Relaxed point defects in ZnSnN2 (Pmc21)

Each is one defect in a periodic cell, named by the atoms that it adds and removes. Nearby atoms may have rearranged, and its site needn't be the most stable one. Unless it was free, the lattice is the bulk crystal's, which may come from another functional.

One N vacancy (N31Sn16Zn16, charge -1), loosely relaxed in r2SCAN:
63
Lattice="-6.7495 5.8223 5.4729 -6.7495 5.8223 -5.4729 -6.7495 -5.8223 5.4729" pbc="T T T"
N -8.413 4.847 -3.393
Zn -6.717 3.852 -2.74
Sn -8.442 6.816 -2.731
N -11.811 0.966 -0.66
N -8.443 0.967 -0.667
N -1.685 0.967 -0.667
N -10.118 3.847 -0.743
N -6.749 3.861 -0.694
N -11.813 6.76 -0.694
N -8.438 6.799 -0.661
N -5.062 1.025 -0.589
Zn -6.759 1.948 -0.002
Zn -10.124 1.96 -0.031
Zn -3.368 1.951 -0.001
Sn -8.453 4.817 -0.036
Zn -13.466 7.739 0.002
Zn -10.162 7.742 0.002
Sn -11.81 4.792 0.114
N -5.067 -0.972 2.038
N -13.495 1.991 2.036
N -10.13 1.994 2.035
N -6.768 1.978 2.045
N -3.36 1.977 2.046
N -8.431 4.875 2.049
N -11.812 -0.952 2.068
N -8.463 -0.975 2.082
N -15.193 4.872 2.052
N -13.449 7.768 2.056
N -10.18 7.767 2.057
Zn -10.159 -1.971 2.734
Zn -6.74 -1.93 2.714
Zn -3.39 -1.927 2.708
Sn -11.811 1.01 2.735
Sn -8.436 0.995 2.742
Sn -5.064 0.995 2.723
Zn -6.741 3.885 2.731
Sn -15.164 6.849 2.731
Sn -8.464 6.85 2.731
Zn -13.677 3.825 2.793
Zn -9.944 3.828 2.79
Sn -11.815 6.6 2.762
N -6.756 -1.979 4.736
N -10.125 -1.959 4.779
N -11.814 0.969 4.806
N -8.441 0.975 4.812
N -16.876 3.845 4.776
N -6.749 3.844 4.777
N -13.506 3.854 4.779
N -10.121 3.855 4.777
Zn -6.751 -3.87 5.442
Sn -8.421 -1.006 5.44
Sn -11.813 4.859 5.443
Sn -11.813 -1.004 5.474
Zn -13.501 1.931 5.472
Zn -10.127 1.931 5.471
Sn -18.563 4.818 5.467
Sn -15.202 4.828 5.484
Sn -8.424 4.827 5.482
N -11.814 -0.96 7.55
N -13.505 1.968 7.51
N -10.122 1.969 7.508
Zn -10.139 -1.939 8.203
Sn -11.813 1.013 8.212

One Zn vacancy (N32Sn16Zn15, charge -1, atomic moments summing to 0.7 μB), loosely relaxed in r2SCAN:
63
Lattice="-6.7495 5.8223 5.4729 -6.7495 5.8223 -5.4729 -6.7495 -5.8223 5.4729" pbc="T T T"
N -8.436 4.857 -3.388
Sn -8.408 6.852 -2.763
Zn -10.124 3.898 -2.734
Zn -6.749 3.894 -2.735
N -11.626 0.88 -0.696
N -1.872 0.881 -0.695
N -8.419 0.981 -0.664
N -5.08 0.981 -0.664
N -10.123 3.857 -0.683
N -6.749 3.851 -0.683
N -8.44 6.786 -0.666
N -11.788 6.795 -0.631
Zn -6.749 1.946 0.015
Zn -10.118 1.955 0.011
Zn -3.38 1.955 0.012
Sn -11.849 4.786 0.002
Sn -8.441 4.833 0.001
Zn -10.106 7.749 0
N -13.499 7.8 2.046
N -10.116 7.808 2.047
N -11.813 -0.965 2.085
N -8.45 -0.957 2.067
N -5.049 -0.957 2.067
N -13.499 2.011 2.137
N -10.113 1.973 2.053
N -6.75 1.959 2.064
N -3.386 1.973 2.053
N -15.195 4.865 2.085
N -11.803 4.865 2.085
N -8.432 4.859 2.074
Zn -10.125 -1.925 2.739
Zn -6.749 -1.931 2.725
Sn -11.84 1.03 2.709
Zn -13.499 3.884 2.728
Zn -10.117 3.889 2.735
Zn -6.75 3.886 2.727
Sn -15.194 6.833 2.724
Sn -11.804 6.833 2.724
Sn -8.427 6.835 2.749
Sn -8.442 0.995 2.772
Sn -5.057 0.994 2.772
N -6.749 -1.863 4.694
N -10.125 -1.966 4.79
N -11.808 0.964 4.806
N -8.461 0.972 4.843
N -16.861 3.83 4.785
N -10.138 3.83 4.785
N -6.75 3.844 4.781
N -13.499 3.874 4.798
Zn -13.499 1.936 5.436
Sn -11.808 -0.989 5.474
Sn -8.399 -1.037 5.476
Zn -10.143 1.927 5.473
Zn -6.75 1.919 5.464
Sn -18.558 4.796 5.487
Sn -15.192 4.826 5.475
Sn -11.807 4.826 5.474
Sn -8.441 4.796 5.487
N -11.817 -0.963 7.547
N -13.499 1.972 7.502
N -10.132 1.985 7.52
Zn -10.132 -1.934 8.208
Sn -11.82 1.012 8.222

One interstitial N atom (N33Sn16Zn16, charge +1), loosely relaxed in r2SCAN:
65
Lattice="-6.7495 5.8223 5.4729 -6.7495 5.8223 -5.4729 -6.7495 -5.8223 5.4729" pbc="T T T"
N -8.437 4.826 -3.525
Zn -6.78 3.843 -2.822
Sn -8.442 6.784 -2.824
N -11.827 0.939 -0.661
N -5.052 0.941 -0.663
N -1.692 1.004 -0.654
N -10.126 3.801 -0.722
N -6.741 3.803 -0.727
N -8.434 6.783 -0.734
N -8.437 0.941 -0.643
N -11.796 6.747 -0.646
Sn -8.432 4.808 -0.176
Zn -13.48 1.928 0.015
Zn -10.13 1.893 -0.018
Zn -6.746 1.9 -0.023
Zn -3.406 1.93 0.015
Sn -11.799 4.78 -0.001
Zn -13.49 7.688 0.033
Zn -10.113 7.742 -0.047
N -10.171 1.877 2.028
N -6.71 1.879 2.025
N -13.496 1.962 2.043
N -3.387 1.964 2.043
N -8.417 5.198 1.976
N -10.175 7.851 2.007
N -11.831 -1.004 2.089
N -8.434 -0.983 2.093
N -5.037 -1.004 2.089
N -15.182 4.825 2.067
N -11.79 4.825 2.076
N -13.5 7.733 2.059
Zn -3.341 -1.987 2.654
Zn -10.153 -1.892 2.743
Zn -6.713 -1.891 2.747
Sn -8.439 0.995 2.743
Zn -16.843 3.868 2.733
Zn -13.52 3.868 2.732
Sn -11.8 6.8 2.743
Sn -11.859 0.936 2.757
Sn -5.022 0.934 2.757
Sn -15.185 6.778 2.757
Sn -8.433 7.171 2.803
Zn -10.418 3.639 2.87
Zn -6.434 3.628 2.875
N -8.427 4.318 2.881
N -10.126 -1.989 4.781
N -6.747 -1.988 4.784
N -11.828 0.927 4.826
N -8.441 0.956 4.814
N -16.858 3.838 4.774
N -13.51 3.842 4.773
N -10.21 3.779 4.841
N -6.66 3.773 4.844
Sn -8.435 4.78 5.279
Zn -13.503 1.929 5.428
Sn -11.821 -1.04 5.472
Sn -8.438 -1.017 5.468
Zn -10.14 1.873 5.501
Sn -18.519 4.807 5.504
Sn -15.185 4.797 5.49
Sn -11.85 4.811 5.504
N -10.12 1.909 7.53
N -13.441 2.033 7.482
N -11.822 -0.998 7.55
Sn -11.819 0.978 8.218

One interstitial N atom (N33Sn16Zn16, charge +3), loosely relaxed in r2SCAN:
65
Lattice="-6.7495 5.8223 5.4729 -6.7495 5.8223 -5.4729 -6.7495 -5.8223 5.4729" pbc="T T T"
N -8.435 4.874 -3.321
Sn -8.435 6.944 -2.858
Zn -6.678 3.802 -2.82
N -8.437 6.826 -0.768
N -11.804 0.946 -0.654
N -5.069 0.951 -0.65
N -10.165 3.783 -0.714
N -6.707 3.781 -0.715
Sn -8.435 4.803 -0.652
N -8.44 0.94 -0.639
N -1.686 0.964 -0.567
N -11.797 6.754 -0.637
Zn -13.417 1.942 0.027
Zn -10.111 1.89 0.011
Zn -6.771 1.889 0.012
Zn -3.45 1.946 0.026
Sn -11.815 4.793 0.018
Zn -13.503 7.687 0.021
Zn -10.118 7.73 -0.025
N -8.433 5.086 1.812
N -13.444 1.998 2.034
N -3.427 1.998 2.034
N -13.499 7.736 2.046
N -10.149 7.803 2.029
N -11.812 -1.002 2.073
N -8.434 -1 2.084
N -5.056 -1.002 2.075
N -10.154 1.893 2.06
N -6.721 1.894 2.061
N -15.182 4.829 2.083
N -11.799 4.84 2.086
N -8.431 4.127 2.429
Zn -3.437 -2.02 2.654
Zn -10.146 -1.883 2.746
Zn -6.72 -1.885 2.746
Zn -16.841 3.895 2.749
Zn -13.519 3.894 2.747
Sn -11.848 0.929 2.771
Sn -5.027 0.93 2.769
Sn -8.438 0.96 2.762
Sn -15.187 6.785 2.761
Sn -11.816 6.798 2.763
Zn -10.536 3.61 2.923
Zn -6.33 3.609 2.924
N -10.12 -1.989 4.778
N -6.75 -1.992 4.778
N -11.827 0.932 4.837
N -8.438 0.944 4.824
N -16.87 3.821 4.786
N -13.5 3.825 4.784
N -10.14 3.825 4.847
N -6.732 3.82 4.848
Zn -13.505 1.916 5.443
Sn -11.807 -1.029 5.49
Sn -8.434 -1.022 5.489
Zn -10.121 1.873 5.49
Sn -18.525 4.815 5.489
Sn -15.185 4.791 5.48
Sn -11.847 4.819 5.489
Sn -8.434 4.782 5.513
N -10.123 1.915 7.517
N -13.474 1.98 7.5
N -11.817 -0.985 7.56
Sn -11.806 0.976 8.231
Sn -15.186 1.467 8.417

One interstitial N atom (N33Sn16Zn16, charge +2, atomic moments summing to 0.7 μB), loosely relaxed in r2SCAN:
65
Lattice="-6.7495 5.8223 5.4729 -6.7495 5.8223 -5.4729 -6.7495 -5.8223 5.4729" pbc="T T T"
N -8.437 4.843 -3.398
Zn -6.734 3.82 -2.805
Sn -8.438 6.862 -2.821
N -11.818 0.943 -0.653
N -5.064 0.952 -0.652
N -10.149 3.794 -0.714
N -6.722 3.797 -0.715
N -8.434 6.817 -0.74
N -8.442 0.943 -0.639
N -1.692 0.95 -0.624
N -11.799 6.752 -0.643
Sn -8.436 4.815 -0.392
Zn -13.462 1.926 0.015
Zn -10.124 1.894 0.001
Zn -6.764 1.901 -0.001
Zn -3.419 1.933 0.018
Sn -11.812 4.787 0.009
Zn -13.498 7.691 0.025
Zn -10.124 7.738 -0.032
N -8.43 5.157 1.826
N -6.716 1.898 2.05
N -13.474 1.974 2.036
N -3.4 1.977 2.038
N -10.158 7.816 2.024
N -11.822 -1.008 2.083
N -8.433 -0.996 2.089
N -5.05 -1.001 2.081
N -10.158 1.89 2.051
N -15.177 4.831 2.076
N -11.797 4.833 2.083
N -13.499 7.738 2.051
N -8.43 4.229 2.577
Zn -3.395 -1.994 2.668
Zn -10.148 -1.9 2.743
Zn -6.715 -1.899 2.745
Zn -16.833 3.88 2.739
Zn -13.517 3.877 2.737
Sn -11.851 0.93 2.76
Sn -5.025 0.935 2.76
Sn -8.435 0.973 2.753
Sn -15.186 6.786 2.761
Sn -11.809 6.8 2.758
Zn -10.476 3.633 2.89
Zn -6.381 3.636 2.89
Sn -8.435 7.173 2.855
N -10.122 -1.994 4.78
N -6.749 -1.997 4.781
N -11.824 0.935 4.831
N -8.439 0.948 4.821
N -16.868 3.829 4.78
N -13.5 3.838 4.777
N -10.159 3.817 4.834
N -6.714 3.807 4.835
Zn -13.496 1.932 5.439
Sn -11.808 -1.032 5.48
Sn -8.436 -1.023 5.478
Zn -10.127 1.883 5.494
Sn -18.529 4.811 5.495
Sn -15.185 4.794 5.485
Sn -11.842 4.821 5.495
Sn -8.435 4.777 5.455
N -10.122 1.921 7.523
N -13.461 1.995 7.497
N -11.808 -0.989 7.556
Sn -11.811 0.979 8.23

One interstitial Sn atom (N32Sn17Zn16, charge +4), loosely relaxed in r2SCAN:
65
Lattice="-6.7495 5.8223 5.4729 -6.7495 5.8223 -5.4729 -6.7495 -5.8223 5.4729" pbc="T T T"
N -8.452 4.962 -3.445
Zn -6.793 3.956 -2.763
Sn -8.35 6.871 -2.595
Zn -3.38 2.268 -1.1
N -10.122 3.886 -0.751
N -4.99 0.999 -0.705
N -1.758 0.998 -0.705
N -11.844 1.083 -0.72
N -8.401 1.083 -0.721
N -6.719 3.907 -0.737
N -11.824 6.81 -0.55
N -8.421 6.811 -0.547
Zn -10.122 1.986 -0.067
Zn -10.123 7.795 -0.091
Zn -6.691 2 -0.041
Sn -11.803 4.799 -0.024
Sn -8.442 4.799 -0.022
Zn -3.362 0.996 0.708
N -5.043 -0.862 2.03
N -11.887 -0.82 1.963
N -8.357 -0.82 1.962
N -13.537 2.044 1.997
N -10.122 2.038 1.972
N -6.708 2.044 1.996
N -11.81 4.848 2.045
N -8.435 4.849 2.047
N -15.208 4.949 2.041
N -13.508 7.889 2.018
N -10.123 7.876 2.174
N -3.372 1.987 2.314
Sn -10.121 -1.692 2.454
Sn -11.915 6.786 2.634
Sn -8.332 6.787 2.635
Zn -6.701 -1.867 2.71
Zn -3.372 -1.853 2.694
Sn -11.828 1.18 2.704
Sn -8.416 1.18 2.704
Zn -13.541 3.943 2.66
Zn -10.123 3.933 2.709
Zn -6.702 3.943 2.66
Sn -15.217 6.939 2.684
Sn -5.144 1.048 2.874
N -10.123 -1.651 4.572
N -6.776 -1.917 4.735
N -13.517 3.888 4.702
N -10.122 3.89 4.737
N -6.725 3.886 4.702
N -11.829 1.08 4.765
N -8.416 1.08 4.764
N -16.871 3.92 4.852
Sn -18.596 4.946 5.322
Sn -15.146 4.945 5.322
Zn -6.804 -3.823 5.432
Zn -10.122 1.986 5.419
Sn -11.842 4.778 5.427
Sn -8.4 4.774 5.425
Sn -11.861 -0.858 5.453
Sn -8.383 -0.859 5.452
Zn -13.496 2.01 5.464
Zn -6.747 2.008 5.462
N -10.123 2.084 7.446
N -11.785 -0.873 7.515
N -13.487 2.066 7.492
Zn -10.121 -1.862 8.163
Sn -11.779 1.117 8.158

One interstitial Sn atom (N32Sn17Zn16, charge +2), loosely relaxed in r2SCAN:
65
Lattice="-6.7495 5.8223 5.4729 -6.7495 5.8223 -5.4729 -6.7495 -5.8223 5.4729" pbc="T T T"
N -8.433 4.91 -3.416
Zn -6.739 3.989 -2.839
Sn -8.436 6.883 -2.784
N -11.875 0.946 -0.756
N -8.438 0.946 -0.776
N -5.001 0.949 -0.754
Zn -10.275 2.034 -0.81
Zn -6.604 2.033 -0.803
N -10.148 4.004 -0.804
N -6.722 4.003 -0.802
N -8.437 6.893 -0.716
N -1.688 1.021 -0.631
N -11.814 6.812 -0.613
Sn -8.435 4.967 -0.061
Zn -13.471 1.925 -0.004
Zn -3.404 1.927 -0.004
Sn -11.838 4.828 -0.018
Zn -10.118 7.795 -0.018
Zn -13.448 7.804 0.072
Sn -8.441 2.408 1.017
N -13.454 1.984 2.035
N -3.418 1.985 2.036
N -10.099 7.806 2.009
N -8.434 -1.026 2.125
N -11.768 -0.929 2.076
N -5.103 -0.925 2.075
N -11.792 4.784 2.054
N -8.434 4.915 2.07
N -15.186 4.721 2.191
N -13.454 7.797 2.171
N -9.962 1.889 2.416
N -6.913 1.888 2.413
Sn -15.188 6.743 2.541
Zn -3.382 -1.827 2.63
Sn -11.72 6.752 2.636
Zn -10.141 -1.968 2.728
Zn -6.725 -1.967 2.728
Sn -11.798 1.01 2.78
Sn -5.076 1.012 2.779
Zn -16.919 3.857 2.804
Zn -13.452 3.857 2.801
Zn -10.13 3.927 2.846
Zn -6.739 3.92 2.846
Sn -8.436 6.877 2.775
Sn -8.437 0.703 3.235
N -10.126 -1.991 4.77
N -6.745 -1.992 4.77
N -16.874 3.884 4.821
N -13.498 3.888 4.818
N -11.812 0.992 4.862
N -10.129 3.884 4.856
N -6.744 3.878 4.857
N -8.44 0.853 5.261
Sn -11.782 -0.993 5.456
Zn -13.507 1.979 5.453
Zn -10.18 1.988 5.543
Sn -15.186 4.832 5.509
Sn -18.542 4.858 5.496
Sn -11.831 4.86 5.495
Sn -8.435 4.876 5.475
Sn -8.436 -1.226 5.629
N -11.83 -1.04 7.528
N -13.523 1.984 7.481
N -10.169 1.979 7.643
Sn -11.902 0.929 8.107

One interstitial Sn atom (N32Sn17Zn16, charge +3, atomic moments summing to 0.8 μB), loosely relaxed in r2SCAN:
65
Lattice="-6.7495 5.8223 5.4729 -6.7495 5.8223 -5.4729 -6.7495 -5.8223 5.4729" pbc="T T T"
N -8.435 4.909 -3.389
Zn -6.745 3.978 -2.812
Sn -8.437 6.904 -2.811
N -11.901 0.929 -0.754
N -4.973 0.928 -0.754
Zn -10.313 1.998 -0.79
Zn -6.56 1.998 -0.786
N -8.436 0.998 -0.708
N -10.103 3.957 -0.728
N -6.767 3.958 -0.73
N -8.44 6.956 -0.743
N -1.688 0.98 -0.648
N -11.818 6.805 -0.637
Sn -8.435 5.054 -0.094
Zn -3.386 1.924 -0.017
Sn -11.838 4.823 -0.017
Zn -10.14 7.821 -0.031
Zn -13.448 7.792 0.079
Sn -8.439 2.471 0.993
N -13.452 1.996 2.018
N -3.421 2.001 2.021
N -8.434 4.835 2.019
N -10.089 7.789 1.999
N -8.435 -1.021 2.135
N -11.778 -0.939 2.097
N -5.095 -0.936 2.098
N -11.795 4.783 2.051
N -15.183 4.753 2.202
N -13.45 7.8 2.184
N -9.951 1.915 2.352
N -6.922 1.917 2.35
Sn -11.714 6.745 2.634
Sn -15.186 6.766 2.574
Zn -10.134 -1.977 2.734
Zn -6.736 -1.979 2.733
Zn -3.377 -1.839 2.662
Sn -11.796 1.017 2.755
Sn -5.078 1.02 2.755
Zn -16.911 3.871 2.802
Zn -13.457 3.865 2.799
Sn -8.437 6.835 2.76
Zn -10.156 3.927 2.861
Zn -6.71 3.928 2.858
Sn -8.436 0.724 3.207
N -10.123 -1.993 4.773
N -6.748 -1.991 4.772
N -11.811 0.983 4.836
N -16.872 3.909 4.82
N -13.5 3.91 4.818
N -10.128 3.86 4.862
N -6.744 3.86 4.86
N -8.439 0.865 5.226
Zn -13.49 2.001 5.441
Zn -6.74 -3.896 5.453
Sn -11.782 -0.999 5.454
Sn -18.552 4.845 5.509
Sn -15.186 4.84 5.529
Sn -11.821 4.845 5.51
Sn -8.436 4.845 5.494
Sn -8.435 -1.2 5.631
Zn -10.182 1.968 5.553
N -11.822 -1.037 7.522
N -13.535 1.965 7.471
N -10.172 1.981 7.66
Sn -11.909 0.924 8.107

N in place of one Zn atom (N33Sn16Zn15, charge +1), loosely relaxed in r2SCAN:
64
Lattice="-6.7495 5.8223 5.4729 -6.7495 5.8223 -5.4729 -6.7495 -5.8223 5.4729" pbc="T T T"
N -8.439 4.874 -3.4
Zn -6.752 3.905 -2.762
Sn -8.427 6.85 -2.766
N -11.644 0.928 -0.704
N -1.86 0.929 -0.703
N -10.098 3.845 -0.707
N -6.752 3.833 -0.712
N -11.851 6.77 -0.664
N -8.452 6.788 -0.676
N -8.413 0.979 -0.645
N -5.092 0.979 -0.644
Zn -10.101 1.934 0.012
Zn -6.752 1.938 0.02
Zn -3.403 1.933 0.014
Sn -8.401 4.833 -0.008
Zn -13.504 7.784 0.013
Zn -10.104 7.769 -0.001
Sn -11.626 4.898 0.1
N -13.502 7.809 2.044
N -10.136 7.802 2.028
N -8.446 -0.973 2.08
N -5.062 -0.974 2.081
N -11.816 -0.949 2.072
N -13.502 2.042 2.148
N -10.113 1.981 2.053
N -6.752 1.973 2.064
N -3.393 1.98 2.055
N -15.194 4.875 2.124
N -11.809 4.875 2.124
N -8.436 4.857 2.058
Zn -6.756 -1.963 2.373
Zn -10.15 -1.933 2.706
Zn -3.356 -1.933 2.705
Sn -11.827 1.028 2.705
Sn -8.439 1.002 2.727
Sn -5.067 1 2.728
Zn -6.751 3.893 2.731
Sn -8.453 6.821 2.744
Zn -13.502 3.9 2.785
Zn -10.084 3.879 2.755
Sn -15.187 6.873 2.768
Sn -11.818 6.873 2.768
N -10.155 -1.978 4.767
N -8.406 0.947 4.808
N -11.803 0.966 4.795
N -16.895 3.836 4.788
N -10.11 3.836 4.788
N -13.502 3.868 4.83
N -6.753 3.856 4.776
N -6.752 -2.271 5.05
N -6.754 -3.413 5.352
Zn -13.501 1.923 5.424
Sn -11.852 -0.989 5.465
Zn -10.152 1.946 5.471
Sn -18.579 4.846 5.472
Sn -15.218 4.834 5.452
Sn -11.787 4.833 5.453
Sn -8.426 4.847 5.472
Sn -8.627 -0.925 5.573
N -11.818 -0.966 7.53
N -13.501 1.938 7.506
N -10.118 1.98 7.5
Zn -10.169 -1.943 8.227
Sn -11.8 0.999 8.216

N in place of one Zn atom (N33Sn16Zn15, charge +3), loosely relaxed in r2SCAN:
64
Lattice="-6.7495 5.8223 5.4729 -6.7495 5.8223 -5.4729 -6.7495 -5.8223 5.4729" pbc="T T T"
N -8.423 4.895 -3.385
Zn -10.088 3.897 -2.747
Zn -6.75 3.888 -2.713
Sn -8.424 6.87 -2.727
N -8.475 0.948 -0.658
N -5.024 0.949 -0.658
N -12.292 1.254 -0.656
N -10.074 3.83 -0.699
N -6.75 3.861 -0.666
N -11.862 6.66 -0.634
N -8.478 6.827 -0.642
Zn -6.749 1.933 0.007
Sn -11.768 4.692 0.033
Sn -8.42 4.863 0.009
Zn -13.499 7.696 0.035
Zn -10.179 7.753 -0.011
Zn -9.963 2.026 0.09
Zn -3.525 2.022 0.084
N -8.446 -0.994 2.104
N -5.054 -0.994 2.103
N -11.826 -0.927 2.088
N -13.499 2.006 2.136
N -10.099 1.971 2.075
N -6.749 1.962 2.06
N -3.4 1.972 2.074
N -15.192 4.82 2.083
N -11.806 4.82 2.083
N -8.429 4.894 2.109
N -13.5 7.796 2.074
N -10.149 7.809 2.055
Zn -6.751 -1.945 2.567
Sn -8.422 6.888 2.624
Zn -10.161 -1.924 2.726
Sn -11.826 1.048 2.746
Zn -13.501 3.872 2.741
Zn -6.75 3.881 2.73
Sn -15.182 6.8 2.734
Sn -11.818 6.8 2.734
Sn -8.422 0.972 2.766
Sn -5.077 0.972 2.765
Zn -10.092 3.889 2.753
N -7.968 -4.564 4.821
N -6.752 -2.532 4.825
N -10.175 -1.992 4.773
N -8.387 0.838 4.84
N -11.769 1.003 4.831
N -6.751 3.813 4.783
N -16.946 3.912 4.795
N -13.5 3.883 4.787
N -10.053 3.913 4.796
N -6.752 -3.916 4.967
Zn -13.499 1.954 5.359
Sn -8.482 -1.13 5.507
Sn -11.829 -0.962 5.483
Zn -10.069 1.932 5.46
Sn -18.637 4.833 5.516
Sn -15.204 4.808 5.489
Sn -11.795 4.809 5.489
Sn -8.363 4.838 5.516
N -13.501 2.008 7.409
N -10.101 1.987 7.526
N -11.821 -0.928 7.583
Sn -11.828 1.067 8.093
Zn -10.157 -1.933 8.225

N in place of one Zn atom (N33Sn16Zn15, charge -1), loosely relaxed in r2SCAN:
64
Lattice="-6.7495 5.8223 5.4729 -6.7495 5.8223 -5.4729 -6.7495 -5.8223 5.4729" pbc="T T T"
N -8.456 4.872 -3.378
Zn -10.163 3.915 -2.703
Zn -6.754 3.926 -2.737
Sn -8.42 6.861 -2.749
N -11.511 0.822 -0.769
N -1.987 0.824 -0.763
N -6.752 3.877 -0.691
N -8.458 6.776 -0.663
N -8.409 1.046 -0.616
N -5.093 1.046 -0.615
N -10.256 3.922 -0.648
N -11.805 6.871 -0.634
Zn -10.148 1.997 0.014
Zn -6.752 1.988 0.044
Zn -3.356 1.996 0.014
Sn -8.481 4.821 -0.015
Zn -13.501 7.82 0.008
Zn -10.094 7.761 0.014
Sn -11.972 4.92 0.094
N -8.448 4.819 2.047
N -10.122 7.839 2.049
N -11.8 -0.949 2.094
N -8.424 -0.938 2.089
N -5.082 -0.939 2.089
N -10.124 1.99 2.058
N -6.752 1.985 2.084
N -3.38 1.989 2.058
N -13.501 7.832 2.058
N -15.215 4.926 2.174
N -11.79 4.927 2.174
N -13.502 2.07 2.258
Zn -6.753 -2.003 2.401
Sn -11.835 1.039 2.725
Zn -6.753 3.902 2.728
Sn -8.471 6.778 2.713
Zn -10.093 -1.906 2.768
Sn -8.446 1.031 2.769
Sn -5.058 1.03 2.77
Zn -16.876 3.899 2.761
Zn -10.13 3.901 2.76
Zn -13.502 3.955 2.815
Sn -15.198 6.904 2.79
Sn -11.806 6.905 2.791
N -6.76 -2.848 4.435
N -9.999 -1.902 4.823
N -11.795 0.953 4.81
N -8.448 1.048 4.838
N -16.854 3.822 4.81
N -10.151 3.821 4.808
N -6.753 3.891 4.781
N -13.502 3.902 4.876
N -6.75 -3.799 5.073
Zn -13.501 1.917 5.395
Sn -11.772 -1.002 5.458
Zn -10.158 1.937 5.487
Sn -18.546 4.813 5.488
Sn -8.461 4.811 5.488
Sn -15.215 4.887 5.465
Sn -11.789 4.886 5.465
Sn -8.285 -0.903 5.568
N -13.503 1.869 7.443
N -11.807 -1.004 7.52
N -10.131 2.017 7.521
Sn -11.783 0.956 8.182

N in place of one Zn atom (N33Sn16Zn15, charge -2, atomic moments summing to 0.7 μB), loosely relaxed in r2SCAN:
64
Lattice="-6.7495 5.8223 5.4729 -6.7495 5.8223 -5.4729 -6.7495 -5.8223 5.4729" pbc="T T T"
N -8.49 4.83 -3.37
Zn -6.785 3.897 -2.756
Sn -8.268 6.869 -2.74
N -1.838 0.873 -0.683
N -10.145 3.832 -0.672
N -6.761 3.81 -0.701
N -11.832 6.82 -0.657
N -8.377 0.964 -0.614
N -5.086 0.953 -0.607
N -8.471 6.725 -0.605
N -13.083 2.654 -0.05
Zn -10.137 1.915 0.035
Zn -6.74 1.926 0.049
Zn -3.358 1.902 0.046
Sn -8.436 4.781 0.015
Zn -10.094 7.697 0.036
Sn -11.741 4.9 0.063
N -13.219 2.518 1.238
N -11.83 -0.979 2.079
N -8.443 -0.989 2.075
N -5.106 -0.986 2.081
N -10.161 1.941 2.072
N -6.767 1.941 2.089
N -3.354 1.927 2.083
N -8.451 4.81 2.086
N -15.254 4.896 2.143
N -11.782 4.926 2.122
N -13.526 7.779 2.065
N -10.129 7.807 2.078
Sn -12.021 1.071 2.614
Zn -6.772 -1.98 2.732
Zn -10.138 -1.922 2.745
Zn -3.41 -1.939 2.736
Sn -8.48 0.979 2.747
Sn -5.05 0.988 2.74
Zn -6.767 3.862 2.747
Zn -13.52 3.96 2.688
Zn -10.131 3.849 2.763
Sn -8.454 6.785 2.782
Sn -15.239 6.866 2.798
Sn -11.815 6.88 2.803
N -13.515 3.82 4.738
N -18.147 6.495 4.69
N -10.146 -1.997 4.8
N -6.747 -1.884 4.842
N -8.457 0.941 4.825
N -11.833 0.952 4.773
N -16.847 3.729 4.808
N -10.148 3.806 4.803
N -6.78 3.814 4.794
Sn -11.843 -1.001 5.447
Zn -13.525 1.886 5.466
Zn -10.178 1.905 5.459
Zn -6.787 1.918 5.49
Sn -18.549 4.718 5.479
Sn -15.213 4.798 5.457
Sn -11.828 4.788 5.47
Sn -8.46 4.813 5.503
Sn -8.517 -0.992 5.554
N -11.841 -1.017 7.516
N -13.512 1.94 7.539
N -10.16 1.975 7.506
Zn -10.168 -1.984 8.238
Sn -11.823 0.949 8.241

N in place of one Sn atom (N33Sn15Zn16, charge -1), loosely relaxed in r2SCAN:
64
Lattice="-6.7495 5.8223 5.4729 -6.7495 5.8223 -5.4729 -6.7495 -5.8223 5.4729" pbc="T T T"
N -8.441 4.853 -3.443
Sn -8.45 6.799 -2.751
Zn -10.125 3.853 -2.703
Zn -6.785 3.926 -2.687
N -9.962 3.737 -0.79
N -11.814 0.93 -0.66
N -5.069 0.967 -0.701
N -8.434 6.779 -0.675
N -8.431 0.941 -0.628
N -1.703 0.941 -0.63
N -6.721 3.852 -0.646
N -11.813 6.574 -0.291
Zn -6.739 1.935 0.024
Zn -3.397 1.933 0.022
Zn -13.462 1.991 -0.021
Zn -10.167 1.994 -0.018
Sn -8.485 4.782 -0.019
Zn -10.014 7.767 0.083
N -11.801 5.316 0.235
N -11.794 5.155 1.562
N -8.444 -0.964 2.037
N -13.5 1.959 2.039
N -10.132 1.966 2.04
N -11.818 -0.977 2.082
N -5.065 -1.035 2.051
N -6.685 1.908 2.122
N -3.447 1.905 2.12
N -15.19 4.872 2.079
N -8.435 4.873 2.08
N -13.559 7.854 2.088
N -10.071 7.859 2.089
Zn -10.088 3.878 2.626
Sn -11.814 0.992 2.731
Sn -8.434 0.985 2.725
Zn -13.568 3.856 2.65
Zn -6.738 3.859 2.725
Sn -11.814 6.948 2.698
Zn -6.757 -1.965 2.773
Zn -10.102 -1.893 2.79
Sn -15.221 6.842 2.78
Sn -8.41 6.843 2.778
Sn -5.066 0.833 2.914
N -6.9 -2.079 4.691
N -13.473 3.854 4.699
N -10.161 3.854 4.69
N -10.154 -1.97 4.83
N -11.817 0.962 4.797
N -8.446 0.957 4.801
N -16.885 3.802 4.783
N -6.742 3.799 4.783
Zn -13.492 1.93 5.437
Zn -10.142 1.931 5.433
Sn -15.182 4.798 5.449
Sn -8.45 4.794 5.44
Sn -11.813 -0.994 5.506
Sn -8.388 -1.042 5.454
Sn -18.564 4.8 5.481
Sn -11.815 4.832 5.46
Zn -6.859 1.939 5.554
N -13.492 1.945 7.469
N -10.137 1.942 7.465
N -11.812 -0.971 7.581
Zn -10.139 -1.968 8.197
Sn -11.814 1.008 8.214
